Relaxed structures from a DFT study of these cases:
- the reaction Mo(CO)6 → Mo(CO)5* + CO on Cu2O(100) with 5.6 bridging OH per nm² (a model of copper's native oxide)
- Mo(CO)6 adsorbed on Cu2O(100) with 5.6 bridging OH per nm² (a model of copper's native oxide)

They can include metastable forms and reference structures, such as a clean host or a free molecule. Learned potentials proposed many of the starting structures, and made any amorphous part.

A slab (C6Cu64H16MoO46), relaxed in r2SCAN+rVV10 with the first 56 atoms held:
133
Lattice="11.9648 0 0 0 11.9648 0 0 0 30" pbc="T T F"
H 2.984 0.804 6.008
H 8.967 0.816 6.012
H 5.975 3.802 6.002
H 11.955 3.81 6.005
H 2.991 6.791 6.003
H 8.97 6.787 6
H -0.001 9.783 6.015
H 5.982 9.79 6.003
O 5.976 2.989 6.521
O 11.957 2.994 6.521
O 2.989 5.976 6.522
O 8.971 5.975 6.521
O 5.98 8.975 6.521
O 11.962 8.967 6.53
O 2.984 11.954 6.526
O 8.966 11.963 6.525
Cu 1.565 0.014 7.71
Cu 4.402 0.014 7.711
Cu 7.549 0.019 7.712
Cu 10.384 0.017 7.71
Cu 1.411 3.013 7.706
Cu 4.558 3.011 7.706
Cu 7.394 3.013 7.707
Cu 10.54 3.014 7.707
Cu 1.57 6.001 7.706
Cu 4.406 5.999 7.708
Cu 7.552 5.999 7.706
Cu 10.388 6.001 7.708
Cu 1.416 8.988 7.714
Cu 4.563 8.997 7.706
Cu 7.397 8.995 7.708
Cu 10.542 8.988 7.713
O 5.975 0.001 8.656
O 2.984 2.988 8.651
O 8.967 2.99 8.653
O 5.98 5.982 8.652
O 11.962 5.983 8.652
O 2.992 8.972 8.655
O 8.968 8.971 8.656
O 11.957 11.963 8.655
Cu 2.983 1.487 9.714
Cu 5.978 1.505 9.71
Cu 8.969 1.488 9.714
Cu 11.958 1.503 9.708
Cu 2.985 4.491 9.708
Cu 5.98 4.481 9.716
Cu 8.97 4.493 9.71
Cu 11.96 4.482 9.714
Cu 2.989 7.469 9.715
Cu 5.978 7.486 9.708
Cu 8.969 7.469 9.718
Cu 11.961 7.485 9.71
Cu 2.986 10.476 9.71
Cu 5.977 10.464 9.718
Cu 8.969 10.476 9.71
Cu 11.958 10.46 9.715
O 5.99 2.99 10.792
O 11.961 2.991 10.786
O 2.963 5.977 10.789
O 8.993 5.978 10.793
O 5.989 8.971 10.791
O 11.962 8.969 10.79
O 2.984 11.962 10.793
O 8.963 11.962 10.79
Cu 4.474 5.976 11.837
Cu 7.485 5.976 11.842
Cu 1.49 2.977 11.855
Cu 4.494 2.973 11.86
Cu 7.485 2.978 11.864
Cu 10.483 2.985 11.875
Cu 1.49 5.976 11.893
Cu 10.469 5.976 11.891
Cu 1.492 8.976 11.858
Cu 4.495 8.98 11.861
Cu 7.484 8.976 11.864
Cu 10.483 8.969 11.878
Cu 1.493 11.959 11.87
Cu 4.477 11.959 11.869
Cu 7.479 11.959 11.875
Cu 10.455 11.959 11.862
O 2.99 2.962 12.916
O 8.984 2.973 12.933
O 5.98 5.977 12.895
O 2.992 8.989 12.918
O 8.983 8.978 12.933
O 5.979 11.959 12.935
O 11.952 11.957 12.926
O 11.96 5.977 12.968
Cu 5.994 4.401 13.845
Cu 3.082 4.553 13.828
Cu 3.083 7.398 13.83
Cu 5.995 7.552 13.845
Cu 3.008 1.397 13.876
Cu 9.001 1.406 13.887
Cu 0.036 1.565 13.874
Cu 5.988 1.569 13.878
Cu 0.07 4.402 13.905
Cu 8.892 4.55 13.866
Cu 8.891 7.402 13.866
Cu 0.071 7.551 13.906
Cu 0.038 10.386 13.876
Cu 5.988 10.384 13.879
Cu 9 10.546 13.887
Cu 3.009 10.555 13.877
O 3.18 5.975 15.016
O 8.736 5.976 15.023
O 0.089 2.973 15.074
O 5.96 2.996 15.052
O 0.09 8.979 15.077
O 5.961 8.957 15.053
O 2.966 11.959 15.079
O 8.977 11.958 15.079
H 4.069 5.974 15.398
H 0.939 2.935 15.531
H 0.94 9.016 15.534
H 6.772 3.001 15.574
H 6.773 8.952 15.574
H 3.769 11.959 15.615
H 9.792 11.958 15.597
H 9.46 5.976 15.661
O 2.643 3.572 16.869
O 2.633 8.37 16.874
O 10.86 5.969 17.146
C 2.319 4.463 17.507
C 2.313 7.476 17.511
C 11.85 5.968 17.72
Mo 1.655 5.967 18.74
C 3.47 5.971 19.716
C 0.938 4.529 20.021
C 0.937 7.401 20.023
O 4.481 5.974 20.243
O 0.531 3.74 20.737
O 0.53 8.188 20.743

A slab (C6Cu64H16MoO46), relaxed in r2SCAN+rVV10 with the first 56 atoms held:
133
Lattice="11.9648 0 0 0 11.9648 0 0 0 30" pbc="T T F"
H 2.984 0.804 6.008
H 8.967 0.816 6.012
H 5.975 3.802 6.002
H 11.955 3.81 6.005
H 2.991 6.791 6.003
H 8.97 6.787 6
H -0.001 9.783 6.015
H 5.982 9.79 6.003
O 5.976 2.989 6.521
O 11.957 2.994 6.521
O 2.989 5.976 6.522
O 8.971 5.975 6.521
O 5.98 8.975 6.521
O 11.962 8.967 6.53
O 2.984 11.954 6.526
O 8.966 11.963 6.525
Cu 1.565 0.014 7.71
Cu 4.402 0.014 7.711
Cu 7.549 0.019 7.712
Cu 10.384 0.017 7.71
Cu 1.411 3.013 7.706
Cu 4.558 3.011 7.706
Cu 7.394 3.013 7.707
Cu 10.54 3.014 7.707
Cu 1.57 6.001 7.706
Cu 4.406 5.999 7.708
Cu 7.552 5.999 7.706
Cu 10.388 6.001 7.708
Cu 1.416 8.988 7.714
Cu 4.563 8.997 7.706
Cu 7.397 8.995 7.708
Cu 10.542 8.988 7.713
O 5.975 0.001 8.656
O 2.984 2.988 8.651
O 8.967 2.99 8.653
O 5.98 5.982 8.652
O 11.962 5.983 8.652
O 2.992 8.972 8.655
O 8.968 8.971 8.656
O 11.957 11.963 8.655
Cu 2.983 1.487 9.714
Cu 5.978 1.505 9.71
Cu 8.969 1.488 9.714
Cu 11.958 1.503 9.708
Cu 2.985 4.491 9.708
Cu 5.98 4.481 9.716
Cu 8.97 4.493 9.71
Cu 11.96 4.482 9.714
Cu 2.989 7.469 9.715
Cu 5.978 7.486 9.708
Cu 8.969 7.469 9.718
Cu 11.961 7.485 9.71
Cu 2.986 10.476 9.71
Cu 5.977 10.464 9.718
Cu 8.969 10.476 9.71
Cu 11.958 10.46 9.715
O 0.003 2.99 10.788
O 5.968 2.991 10.789
O 3.011 5.977 10.79
O 8.967 5.978 10.79
O 0.007 8.97 10.793
O 5.965 8.97 10.788
O 2.974 11.962 10.793
O 8.981 11.962 10.791
Cu 10.477 5.978 11.841
Cu 1.493 2.981 11.865
Cu 4.486 2.983 11.874
Cu 7.464 2.967 11.855
Cu 10.477 2.964 11.863
Cu 1.515 5.977 11.857
Cu 4.496 5.977 11.877
Cu 7.483 5.977 11.878
Cu 1.496 8.973 11.87
Cu 4.486 8.971 11.877
Cu 7.463 8.989 11.851
Cu 10.479 8.992 11.863
Cu 1.494 11.958 11.884
Cu 4.472 11.96 11.86
Cu 7.486 11.96 11.862
Cu 10.469 11.958 11.873
O 8.968 2.937 12.91
O 2.988 2.972 12.936
O 0.009 5.979 12.913
O 5.989 5.978 12.949
O 2.991 8.98 12.943
O 8.967 9.018 12.906
O 5.979 11.961 12.913
O 11.962 11.956 12.951
Cu 0.035 4.393 13.849
Cu 9.04 4.539 13.8
Cu 9.037 7.415 13.793
Cu 3.016 1.405 13.89
Cu 8.992 1.39 13.896
Cu 0.006 1.572 13.887
Cu 6.01 1.557 13.876
Cu 6.009 4.403 13.89
Cu 3.017 4.547 13.878
Cu 3.017 7.404 13.882
Cu 0.039 7.561 13.854
Cu 6.016 7.554 13.889
Cu 0.007 10.377 13.891
Cu 6.014 10.4 13.876
Cu 3.018 10.55 13.893
Cu 8.991 10.566 13.892
O 3.101 5.974 15.041
O 9.147 5.979 14.959
O 0.009 2.997 15.071
O 5.984 2.973 15.055
O 0.014 8.954 15.079
O 5.997 8.984 15.055
O 2.992 11.961 15.086
O 8.967 11.959 15.107
H 10.049 5.982 15.31
H 0.844 2.98 15.557
H 6.779 2.974 15.603
H 2.339 5.972 15.631
H 0.851 8.975 15.56
H 6.797 8.987 15.594
H 3.807 11.962 15.603
H 9.783 11.958 15.622
O 0.543 5.938 16.84
O 8.503 8.347 16.943
O 8.409 3.712 17.014
C 11.546 5.969 17.465
C 9.006 7.501 17.522
C 8.943 4.555 17.568
Mo 9.893 6.026 18.659
C 10.748 4.569 19.824
C 10.822 7.478 19.771
C 8.288 6.083 19.951
O 11.345 8.284 20.387
O 11.226 3.762 20.474
O 7.413 6.113 20.681

A slab (C6Cu64H16MoO46), relaxed in r2SCAN+rVV10 with the first 56 atoms held:
133
Lattice="11.9648 0 0 0 11.9648 0 0 0 30" pbc="T T F"
H 2.984 0.804 6.008
H 8.967 0.816 6.012
H 5.975 3.802 6.002
H 11.955 3.81 6.005
H 2.991 6.791 6.003
H 8.97 6.787 6
H -0.001 9.783 6.015
H 5.982 9.79 6.003
O 5.976 2.989 6.521
O 11.957 2.994 6.521
O 2.989 5.976 6.522
O 8.971 5.975 6.521
O 5.98 8.975 6.521
O 11.962 8.967 6.53
O 2.984 11.954 6.526
O 8.966 11.963 6.525
Cu 1.565 0.014 7.71
Cu 4.402 0.014 7.711
Cu 7.549 0.019 7.712
Cu 10.384 0.017 7.71
Cu 1.411 3.013 7.706
Cu 4.558 3.011 7.706
Cu 7.394 3.013 7.707
Cu 10.54 3.014 7.707
Cu 1.57 6.001 7.706
Cu 4.406 5.999 7.708
Cu 7.552 5.999 7.706
Cu 10.388 6.001 7.708
Cu 1.416 8.988 7.714
Cu 4.563 8.997 7.706
Cu 7.397 8.995 7.708
Cu 10.542 8.988 7.713
O 5.975 0.001 8.656
O 2.984 2.988 8.651
O 8.967 2.99 8.653
O 5.98 5.982 8.652
O 11.962 5.983 8.652
O 2.992 8.972 8.655
O 8.968 8.971 8.656
O 11.957 11.963 8.655
Cu 2.983 1.487 9.714
Cu 5.978 1.505 9.71
Cu 8.969 1.488 9.714
Cu 11.958 1.503 9.708
Cu 2.985 4.491 9.708
Cu 5.98 4.481 9.716
Cu 8.97 4.493 9.71
Cu 11.96 4.482 9.714
Cu 2.989 7.469 9.715
Cu 5.978 7.486 9.708
Cu 8.969 7.469 9.718
Cu 11.961 7.485 9.71
Cu 2.986 10.476 9.71
Cu 5.977 10.464 9.718
Cu 8.969 10.476 9.71
Cu 11.958 10.46 9.715
O 5.983 2.99 10.791
O 11.943 2.99 10.787
O 3.004 5.977 10.785
O 8.991 5.978 10.793
O 5.988 8.97 10.79
O 11.943 8.969 10.791
O 2.994 11.962 10.794
O 8.961 11.962 10.792
Cu 1.476 2.963 11.85
Cu 4.508 5.977 11.845
Cu 1.48 8.992 11.848
Cu 4.489 2.962 11.861
Cu 7.468 2.985 11.873
Cu 10.46 2.983 11.872
Cu 1.518 5.977 11.865
Cu 7.505 5.977 11.872
Cu 10.487 5.978 11.864
Cu 4.495 8.993 11.86
Cu 7.472 8.969 11.874
Cu 10.461 8.974 11.876
Cu 1.5 11.961 11.867
Cu 4.485 11.955 11.875
Cu 7.479 11.956 11.881
Cu 10.454 11.962 11.866
O 2.979 2.933 12.907
O 8.964 2.979 12.94
O 0.023 5.979 12.931
O 6 5.979 12.924
O 2.984 9.021 12.904
O 8.966 8.978 12.945
O 5.982 11.947 12.948
O 11.959 11.963 12.924
Cu 3.041 4.533 13.8
Cu 3.045 7.416 13.79
Cu 2.999 1.388 13.896
Cu 8.988 1.409 13.89
Cu 0.015 1.566 13.88
Cu 5.985 1.559 13.89
Cu 0.032 4.404 13.876
Cu 5.992 4.393 13.854
Cu 9.039 4.555 13.877
Cu 9.041 7.402 13.881
Cu 0.044 7.554 13.876
Cu 5.995 7.558 13.865
Cu 0.025 10.395 13.877
Cu 5.985 10.375 13.899
Cu 8.99 10.548 13.894
Cu 3 10.568 13.891
O 3.116 5.978 14.955
O 5.948 2.989 15.064
O 11.952 2.987 15.058
O 9.074 5.978 15.054
O 0.014 8.974 15.054
O 5.959 8.952 15.085
O 2.965 11.959 15.108
O 8.965 11.962 15.083
H 4 5.978 15.347
H 9.91 5.976 15.536
H 9.778 -0.001 15.603
H 0.78 2.987 15.608
H 6.758 2.999 15.589
H 6.781 8.948 15.592
H 0.819 8.982 15.587
H 3.776 11.958 15.631
O 6.409 5.854 16.801
O 2.501 8.418 16.916
O 2.305 3.798 17.077
C 5.477 5.951 17.456
C 2.99 7.577 17.516
C 2.852 4.638 17.625
Mo 3.835 6.107 18.681
C 4.822 7.555 19.751
C 4.644 4.659 19.891
C 2.236 6.253 19.961
O 5.376 8.357 20.344
O 5.091 3.858 20.57
O 1.354 6.335 20.68

A slab (C6Cu64H16MoO46), relaxed in r2SCAN+rVV10 with the first 56 atoms held:
133
Lattice="11.9648 0 0 0 11.9648 0 0 0 30" pbc="T T F"
H 2.984 0.804 6.008
H 8.967 0.816 6.012
H 5.975 3.802 6.002
H 11.955 3.81 6.005
H 2.991 6.791 6.003
H 8.97 6.787 6
H -0.001 9.783 6.015
H 5.982 9.79 6.003
O 5.976 2.989 6.521
O 11.957 2.994 6.521
O 2.989 5.976 6.522
O 8.971 5.975 6.521
O 5.98 8.975 6.521
O 11.962 8.967 6.53
O 2.984 11.954 6.526
O 8.966 11.963 6.525
Cu 1.565 0.014 7.71
Cu 4.402 0.014 7.711
Cu 7.549 0.019 7.712
Cu 10.384 0.017 7.71
Cu 1.411 3.013 7.706
Cu 4.558 3.011 7.706
Cu 7.394 3.013 7.707
Cu 10.54 3.014 7.707
Cu 1.57 6.001 7.706
Cu 4.406 5.999 7.708
Cu 7.552 5.999 7.706
Cu 10.388 6.001 7.708
Cu 1.416 8.988 7.714
Cu 4.563 8.997 7.706
Cu 7.397 8.995 7.708
Cu 10.542 8.988 7.713
O 5.975 0.001 8.656
O 2.984 2.988 8.651
O 8.967 2.99 8.653
O 5.98 5.982 8.652
O 11.962 5.983 8.652
O 2.992 8.972 8.655
O 8.968 8.971 8.656
O 11.957 11.963 8.655
Cu 2.983 1.487 9.714
Cu 5.978 1.505 9.71
Cu 8.969 1.488 9.714
Cu 11.958 1.503 9.708
Cu 2.985 4.491 9.708
Cu 5.98 4.481 9.716
Cu 8.97 4.493 9.71
Cu 11.96 4.482 9.714
Cu 2.989 7.469 9.715
Cu 5.978 7.486 9.708
Cu 8.969 7.469 9.718
Cu 11.961 7.485 9.71
Cu 2.986 10.476 9.71
Cu 5.977 10.464 9.718
Cu 8.969 10.476 9.71
Cu 11.958 10.46 9.715
O 5.982 2.99 10.791
O 11.946 2.99 10.787
O 3.002 5.977 10.786
O 8.991 5.978 10.793
O 5.983 8.971 10.79
O 11.944 8.969 10.791
O 2.993 11.962 10.793
O 8.96 11.962 10.793
Cu 4.506 5.976 11.845
Cu 1.478 2.966 11.851
Cu 4.49 2.964 11.863
Cu 7.47 2.985 11.871
Cu 10.462 2.981 11.87
Cu 1.518 5.977 11.87
Cu 7.503 5.976 11.87
Cu 10.485 5.977 11.866
Cu 1.477 8.988 11.853
Cu 4.491 8.991 11.863
Cu 7.469 8.97 11.871
Cu 10.46 8.973 11.874
Cu 1.499 11.959 11.866
Cu 4.482 11.961 11.875
Cu 7.477 11.961 11.88
Cu 10.453 11.959 11.866
O 2.979 2.94 12.909
O 8.967 2.977 12.938
O 0.021 5.978 12.933
O 5.999 5.977 12.922
O 2.98 9.014 12.909
O 8.964 8.976 12.941
O 5.979 11.962 12.948
O 11.959 11.958 12.922
Cu 3.047 4.54 13.802
Cu 3.047 7.415 13.805
Cu 2.995 1.39 13.892
Cu 8.982 1.407 13.889
Cu 0.008 1.562 13.876
Cu 5.985 1.572 13.894
Cu 0.025 4.404 13.877
Cu 6.001 4.396 13.862
Cu 9.019 4.553 13.877
Cu 9.018 7.399 13.878
Cu 0.022 7.551 13.878
Cu 5.998 7.559 13.859
Cu 0.006 10.391 13.878
Cu 5.984 10.386 13.893
Cu 8.981 10.547 13.89
Cu 2.995 10.563 13.893
O 3.136 5.977 14.968
O 5.961 2.998 15.076
O 11.941 2.983 15.054
O 9.033 5.975 15.054
O 5.956 8.959 15.072
O 11.935 8.971 15.056
O 2.957 11.959 15.103
O 8.951 11.96 15.081
H 4.029 5.977 15.339
H 0.77 2.978 15.602
H 6.78 3.001 15.587
H 9.86 5.975 15.552
H 0.762 8.973 15.609
H 6.772 8.954 15.588
H 3.765 11.96 15.631
H 9.761 11.96 15.605
O 6.316 5.997 16.858
O 2.376 3.622 16.97
O 2.322 8.253 17.012
C 5.386 5.975 17.521
C 2.861 4.467 17.567
C 2.825 7.409 17.595
Mo 3.718 5.938 18.72
C 4.603 4.486 19.873
C 2.068 5.905 19.943
C 4.559 7.39 19.905
O 5.095 3.681 20.514
O 1.152 5.888 20.624
O 5.025 8.194 20.568

A slab (C6Cu64H16MoO46), relaxed in r2SCAN+rVV10 with the first 56 atoms held:
133
Lattice="11.9648 0 0 0 11.9648 0 0 0 30" pbc="T T F"
H 2.984 0.804 6.008
H 8.967 0.816 6.012
H 5.975 3.802 6.002
H 11.955 3.81 6.005
H 2.991 6.791 6.003
H 8.97 6.787 6
H -0.001 9.783 6.015
H 5.982 9.79 6.003
O 5.976 2.989 6.521
O 11.957 2.994 6.521
O 2.989 5.976 6.522
O 8.971 5.975 6.521
O 5.98 8.975 6.521
O 11.962 8.967 6.53
O 2.984 11.954 6.526
O 8.966 11.963 6.525
Cu 1.565 0.014 7.71
Cu 4.402 0.014 7.711
Cu 7.549 0.019 7.712
Cu 10.384 0.017 7.71
Cu 1.411 3.013 7.706
Cu 4.558 3.011 7.706
Cu 7.394 3.013 7.707
Cu 10.54 3.014 7.707
Cu 1.57 6.001 7.706
Cu 4.406 5.999 7.708
Cu 7.552 5.999 7.706
Cu 10.388 6.001 7.708
Cu 1.416 8.988 7.714
Cu 4.563 8.997 7.706
Cu 7.397 8.995 7.708
Cu 10.542 8.988 7.713
O 5.975 0.001 8.656
O 2.984 2.988 8.651
O 8.967 2.99 8.653
O 5.98 5.982 8.652
O 11.962 5.983 8.652
O 2.992 8.972 8.655
O 8.968 8.971 8.656
O 11.957 11.963 8.655
Cu 2.983 1.487 9.714
Cu 5.978 1.505 9.71
Cu 8.969 1.488 9.714
Cu 11.958 1.503 9.708
Cu 2.985 4.491 9.708
Cu 5.98 4.481 9.716
Cu 8.97 4.493 9.71
Cu 11.96 4.482 9.714
Cu 2.989 7.469 9.715
Cu 5.978 7.486 9.708
Cu 8.969 7.469 9.718
Cu 11.961 7.485 9.71
Cu 2.986 10.476 9.71
Cu 5.977 10.464 9.718
Cu 8.969 10.476 9.71
Cu 11.958 10.46 9.715
O 0.003 2.99 10.79
O 5.971 2.99 10.794
O 2.991 5.977 10.789
O 8.959 5.979 10.792
O 0.011 8.97 10.789
O 5.999 8.971 10.791
O 2.993 11.962 10.791
O 8.952 11.962 10.789
Cu 10.452 0.019 11.849
Cu 1.517 8.972 11.846
Cu 1.501 0.019 11.862
Cu 7.47 0.003 11.874
Cu 1.493 2.982 11.873
Cu 4.487 2.982 11.88
Cu 7.465 2.992 11.866
Cu 10.475 2.991 11.866
Cu 1.501 5.955 11.863
Cu 4.48 5.976 11.866
Cu 7.473 5.974 11.872
Cu 10.456 5.959 11.856
Cu 4.513 8.971 11.87
Cu 7.494 8.97 11.865
Cu 10.491 8.97 11.871
Cu 4.479 11.963 11.873
O 5.975 0.006 12.942
O 11.954 0.047 12.905
O 2.99 2.972 12.947
O 8.971 2.998 12.923
O 11.958 5.934 12.913
O 5.975 5.973 12.936
O 3.009 8.975 12.923
O 8.994 8.972 12.933
Cu 0.06 7.53 13.812
Cu 0.059 10.407 13.791
Cu 2.993 1.401 13.899
Cu 8.992 1.427 13.873
Cu 0.011 1.597 13.887
Cu 6.001 1.577 13.891
Cu 0.012 4.386 13.898
Cu 5.996 4.403 13.887
Cu 3.009 4.55 13.886
Cu 8.992 4.563 13.883
Cu 3.019 7.389 13.854
Cu 9.003 7.4 13.881
Cu 6.034 7.549 13.875
Cu 6.038 10.395 13.879
Cu 9.011 10.548 13.876
Cu 3.01 10.552 13.867
O 0.149 8.975 14.965
O 8.979 0.006 15.051
O 5.974 2.991 15.079
O 11.943 2.988 15.105
O 2.988 5.982 15.058
O 8.956 5.983 15.062
O 6.058 8.971 15.053
O 2.969 11.945 15.089
H 1.042 8.977 15.337
H 6.888 8.968 15.545
H 9.785 0.017 15.582
H 0.789 2.984 15.628
H 6.788 2.994 15.6
H 3.803 5.99 15.574
H 9.743 5.987 15.62
H 3.792 11.944 15.595
O 3.35 8.846 16.847
O 11.517 11.508 16.841
O 11.175 6.907 17.139
C 2.424 8.982 17.502
C 0.003 10.672 17.478
C 11.734 7.747 17.673
Mo 0.777 9.218 18.705
C 1.787 10.67 19.748
C 11.121 9.451 19.946
C 1.524 7.784 19.973
O 2.354 11.476 20.323
O 10.225 9.584 20.641
O 1.933 6.992 20.684

A slab (C6Cu64H16MoO46), relaxed in r2SCAN+rVV10 with the first 56 atoms held:
133
Lattice="11.9648 0 0 0 11.9648 0 0 0 30" pbc="T T F"
H 2.984 0.804 6.008
H 8.967 0.816 6.012
H 5.975 3.802 6.002
H 11.955 3.81 6.005
H 2.991 6.791 6.003
H 8.97 6.787 6
H -0.001 9.783 6.015
H 5.982 9.79 6.003
O 5.976 2.989 6.521
O 11.957 2.994 6.521
O 2.989 5.976 6.522
O 8.971 5.975 6.521
O 5.98 8.975 6.521
O 11.962 8.967 6.53
O 2.984 11.954 6.526
O 8.966 11.963 6.525
Cu 1.565 0.014 7.71
Cu 4.402 0.014 7.711
Cu 7.549 0.019 7.712
Cu 10.384 0.017 7.71
Cu 1.411 3.013 7.706
Cu 4.558 3.011 7.706
Cu 7.394 3.013 7.707
Cu 10.54 3.014 7.707
Cu 1.57 6.001 7.706
Cu 4.406 5.999 7.708
Cu 7.552 5.999 7.706
Cu 10.388 6.001 7.708
Cu 1.416 8.988 7.714
Cu 4.563 8.997 7.706
Cu 7.397 8.995 7.708
Cu 10.542 8.988 7.713
O 5.975 0.001 8.656
O 2.984 2.988 8.651
O 8.967 2.99 8.653
O 5.98 5.982 8.652
O 11.962 5.983 8.652
O 2.992 8.972 8.655
O 8.968 8.971 8.656
O 11.957 11.963 8.655
Cu 2.983 1.487 9.714
Cu 5.978 1.505 9.71
Cu 8.969 1.488 9.714
Cu 11.958 1.503 9.708
Cu 2.985 4.491 9.708
Cu 5.98 4.481 9.716
Cu 8.97 4.493 9.71
Cu 11.96 4.482 9.714
Cu 2.989 7.469 9.715
Cu 5.978 7.486 9.708
Cu 8.969 7.469 9.718
Cu 11.961 7.485 9.71
Cu 2.986 10.476 9.71
Cu 5.977 10.464 9.718
Cu 8.969 10.476 9.71
Cu 11.958 10.46 9.715
O 5.946 2.991 10.789
O 11.958 2.99 10.789
O 3.015 5.976 10.789
O 8.972 5.978 10.792
O 0.007 8.97 10.792
O 5.959 8.97 10.787
O 2.98 11.962 10.791
O 8.992 11.962 10.793
Cu 10.453 2.965 11.846
Cu 10.484 5.981 11.842
Cu 7.459 8.989 11.847
Cu 1.505 -0.001 11.886
Cu 1.469 2.978 11.883
Cu 4.464 2.976 11.878
Cu 7.443 2.967 11.852
Cu 1.525 5.968 11.862
Cu 4.499 5.969 11.877
Cu 7.485 5.976 11.876
Cu 1.495 8.968 11.87
Cu 4.481 8.964 11.877
Cu 10.479 8.992 11.861
Cu 4.475 11.961 11.862
Cu 7.493 11.959 11.859
Cu 10.483 11.96 11.874
O 8.947 2.941 12.906
O 2.967 2.96 12.944
O 0.018 5.974 12.914
O 5.992 5.971 12.949
O 2.987 8.964 12.944
O 8.964 9.02 12.899
O 5.985 11.962 12.911
O 0.012 0.003 12.955
Cu 9.01 4.552 13.789
Cu 9.014 7.419 13.793
Cu 0.03 7.559 13.85
Cu 3.005 1.397 13.9
Cu 8.983 1.385 13.885
Cu 6.025 1.555 13.878
Cu 11.888 1.582 13.893
Cu 6.03 4.398 13.894
Cu 11.886 4.396 13.856
Cu 3.028 4.533 13.882
Cu 3.022 7.391 13.887
Cu 6.01 7.549 13.887
Cu 0.007 10.385 13.887
Cu 6.007 10.4 13.873
Cu 3.02 10.533 13.893
Cu 8.979 10.568 13.883
O 3.13 5.96 15.04
O 9.12 5.987 14.964
O 5.98 8.982 15.049
O 6.027 2.968 15.062
O 11.796 3.006 15.078
O 11.954 8.957 15.069
O 2.982 11.944 15.081
O 8.969 11.958 15.105
H 10.026 6 15.305
H 10.911 2.995 15.467
H 6.836 2.961 15.588
H 0.818 8.97 15.566
H 6.773 8.983 15.6
H 9.796 11.936 15.602
H 3.785 11.951 15.616
H 2.386 5.945 15.652
O 0.598 6.191 16.859
O 8.705 3.613 16.972
O 8.413 8.278 16.999
C 11.605 6.124 17.484
C 9.139 4.498 17.553
C 8.963 7.451 17.562
Mo 9.946 6.018 18.673
C 10.908 4.614 19.82
C 10.754 7.511 19.832
C 8.33 5.919 19.948
O 11.441 3.837 20.464
O 11.211 8.334 20.477
O 7.446 5.861 20.665

A slab (Cu64H16O40), relaxed in r2SCAN+rVV10 with the first 56 atoms held:
120
Lattice="11.9648 0 0 0 11.9648 0 0 0 30" pbc="T T F"
H 2.984 0.804 6.008
H 8.967 0.816 6.012
H 5.975 3.802 6.002
H 11.955 3.81 6.005
H 2.991 6.791 6.003
H 8.97 6.787 6
H 5.982 9.79 6.003
H 11.963 9.783 6.015
O 5.976 2.989 6.521
O 11.957 2.994 6.521
O 2.989 5.976 6.522
O 8.971 5.975 6.521
O 5.98 8.975 6.521
O 11.962 8.967 6.53
O 2.984 11.954 6.526
O 8.966 11.963 6.525
Cu 1.565 0.014 7.71
Cu 4.402 0.014 7.711
Cu 7.549 0.019 7.712
Cu 10.384 0.017 7.71
Cu 1.411 3.013 7.706
Cu 4.558 3.011 7.706
Cu 7.394 3.013 7.707
Cu 10.54 3.014 7.707
Cu 1.57 6.001 7.707
Cu 4.406 5.999 7.709
Cu 7.552 5.999 7.706
Cu 10.388 6.001 7.708
Cu 1.416 8.988 7.714
Cu 4.563 8.997 7.707
Cu 7.397 8.995 7.708
Cu 10.542 8.988 7.713
O 5.975 0.001 8.656
O 2.984 2.989 8.651
O 8.967 2.991 8.653
O 5.98 5.982 8.652
O 11.962 5.983 8.652
O 2.992 8.972 8.655
O 8.968 8.971 8.656
O 11.957 11.963 8.655
Cu 2.983 1.487 9.713
Cu 5.978 1.505 9.71
Cu 8.969 1.488 9.714
Cu 11.959 1.503 9.708
Cu 2.985 4.491 9.708
Cu 5.98 4.481 9.716
Cu 8.97 4.493 9.71
Cu 11.96 4.482 9.714
Cu 2.989 7.469 9.715
Cu 5.978 7.486 9.708
Cu 8.969 7.469 9.718
Cu 11.961 7.485 9.71
Cu 2.986 10.476 9.71
Cu 5.977 10.463 9.717
Cu 8.969 10.476 9.71
Cu 11.958 10.46 9.715
O 5.978 2.99 10.791
O 11.963 2.989 10.788
O 2.988 5.977 10.789
O 8.97 5.978 10.792
O 5.984 8.97 10.789
O 11.957 8.97 10.793
O 2.984 11.962 10.79
O 8.971 11.962 10.79
Cu 1.49 2.984 11.863
Cu 4.489 2.985 11.869
Cu 7.471 2.982 11.863
Cu 10.475 2.983 11.866
Cu 1.499 5.973 11.867
Cu 4.481 5.974 11.863
Cu 7.481 5.973 11.869
Cu 10.463 5.973 11.864
Cu 1.489 8.966 11.86
Cu 4.494 8.966 11.865
Cu 7.475 8.966 11.866
Cu 10.469 8.966 11.872
Cu 1.496 11.958 11.869
Cu 4.479 11.957 11.861
Cu 7.482 11.958 11.867
Cu 10.463 11.959 11.865
O 2.989 2.983 12.929
O 8.973 2.978 12.924
O 5.98 5.971 12.929
O 11.963 5.968 12.927
O 2.991 8.963 12.921
O 8.971 8.964 12.935
O 5.98 11.954 12.925
O 11.962 11.96 12.931
Cu 3.004 1.41 13.874
Cu 8.988 1.407 13.874
Cu 0.012 1.568 13.877
Cu 5.994 1.562 13.872
Cu 0.012 4.396 13.875
Cu 5.995 4.398 13.874
Cu 3.002 4.557 13.875
Cu 8.988 4.551 13.871
Cu 3.001 7.39 13.869
Cu 8.987 7.39 13.877
Cu 0.029 7.543 13.871
Cu 5.982 7.546 13.873
Cu 0.029 10.385 13.873
Cu 5.981 10.382 13.872
Cu 3.003 10.537 13.868
Cu 8.987 10.538 13.878
O 5.966 2.979 15.059
O 11.944 2.983 15.067
O 2.97 5.976 15.059
O 8.959 5.968 15.057
O 0.012 8.963 15.053
O 5.942 8.964 15.058
O 2.974 11.954 15.056
O 8.959 11.957 15.062
H 0.787 2.983 15.596
H 6.774 2.977 15.587
H 3.777 5.977 15.589
H 9.767 5.967 15.584
H 0.824 8.962 15.575
H 6.744 8.965 15.595
H 3.781 11.951 15.586
H 9.768 11.958 15.589
